Relaxed structures: Cu(111) on MgTiO3(0001) (ilmenite structure)

The metal film is strained to fit the substrate, and the learned potential PET-MAD placed it. DFT then relaxed the substrate's upper half and the film's two nearest planes, with the rest of the film rigid.

The substrate's slab alone (12 Mg, 36 O and 12 Ti atoms), relaxed in r2SCAN+rVV10:
60
Lattice="-7.5649 4.3676 0 -7.5649 -4.3676 0 0 0 27.4483" pbc="T T F"
Mg -12.611 1.453 5.5
Mg -7.568 1.453 5.5
Mg -2.524 1.453 5.5
O -6.908 -2.867 5.789
O -9.117 -1.325 5.79
O -4.074 -1.325 5.79
O -11.72 -0.183 5.789
O -6.676 -0.183 5.789
O -1.633 -0.183 5.789
O -9.43 1.501 5.789
O -4.386 1.501 5.789
O -6.596 3.042 5.79
Ti -10.089 -0.002 6.62
Ti -5.045 -0.002 6.62
Ti -7.567 4.366 6.62
Ti -7.566 -1.457 7.114
Ti -2.523 -1.457 7.114
Ti -5.045 2.91 7.114
O -8.286 -2.975 7.987
O -10.935 -1.322 7.987
O -5.892 -1.322 7.987
O -13.564 -0.074 7.987
O -8.52 -0.074 7.987
O -3.477 -0.074 7.987
O -10.808 1.392 7.987
O -5.765 1.392 7.987
O -8.414 3.046 7.987
Mg -5.043 -2.912 8.915
Mg -7.565 1.456 8.915
Mg -2.522 1.456 8.915
Mg -10.087 0 9.464
Mg -5.044 0 9.464
Mg -0.001 0 9.464
O -6.613 -2.841 10.415
O -9.242 -1.589 10.414
O -4.199 -1.589 10.414
O -11.886 0.061 10.415
O -6.843 0.061 10.415
O -1.799 0.061 10.415
O -9.135 1.526 10.415
O -4.091 1.526 10.415
O -6.72 2.779 10.414
Ti -7.566 -1.456 11.287
Ti -2.523 -1.456 11.287
Ti -5.044 2.911 11.287
Ti -5.044 -2.912 11.784
Ti -7.566 1.455 11.784
Ti -2.523 1.455 11.784
O -8.456 -2.732 12.611
O -11.06 -1.59 12.611
O -6.017 -1.59 12.611
O -13.268 -0.048 12.611
O -8.225 -0.048 12.611
O -3.182 -0.048 12.611
O -10.978 1.636 12.611
O -5.935 1.636 12.611
O -8.538 2.777 12.611
Mg -10.088 -0.001 12.899
Mg -5.045 -0.001 12.899
Mg -0.001 -0.001 12.899

The strained film alone (52 Cu atoms), relaxed in r2SCAN+rVV10:
52
Lattice="-7.5649 4.3676 0 -7.5649 -4.3676 0 0 0 27.4483" pbc="T T F"
Cu -6.239 -3.226 15.033
Cu -8.567 -2.554 15.033
Cu -10.894 -1.882 15.033
Cu -4.493 -1.546 15.033
Cu -6.821 -0.874 15.033
Cu -9.149 -0.202 15.033
Cu -2.748 0.134 15.033
Cu -11.476 0.47 15.033
Cu -5.075 0.806 15.033
Cu -7.403 1.478 15.033
Cu -9.731 2.15 15.033
Cu -5.657 3.158 15.033
Cu -7.985 3.83 15.033
Cu -7.598 -3.561 17.132
Cu -9.925 -2.889 17.132
Cu -5.852 -1.881 17.132
Cu -8.18 -1.209 17.132
Cu -1.778 -0.873 17.132
Cu -10.507 -0.537 17.132
Cu -4.106 -0.202 17.132
Cu -12.835 0.134 17.132
Cu -6.434 0.47 17.132
Cu -8.762 1.142 17.132
Cu -11.089 1.814 17.132
Cu -4.688 2.15 17.132
Cu -7.016 2.822 17.132
Cu -7.211 -2.217 19.232
Cu -9.538 -1.545 19.232
Cu -3.137 -1.209 19.232
Cu -11.866 -0.873 19.232
Cu -5.465 -0.537 19.232
Cu -14.194 -0.201 19.232
Cu -7.793 0.135 19.232
Cu -1.391 0.471 19.232
Cu -10.12 0.807 19.232
Cu -3.719 1.143 19.232
Cu -12.448 1.479 19.232
Cu -6.047 1.815 19.232
Cu -8.374 2.487 19.232
Cu -6.241 -3.225 21.288
Cu -8.568 -2.553 21.288
Cu -10.896 -1.881 21.288
Cu -4.495 -1.545 21.288
Cu -6.823 -0.873 21.288
Cu -9.15 -0.201 21.288
Cu -2.749 0.135 21.288
Cu -11.478 0.471 21.288
Cu -5.077 0.807 21.288
Cu -7.405 1.479 21.288
Cu -9.732 2.151 21.288
Cu -5.659 3.159 21.288
Cu -7.987 3.831 21.288
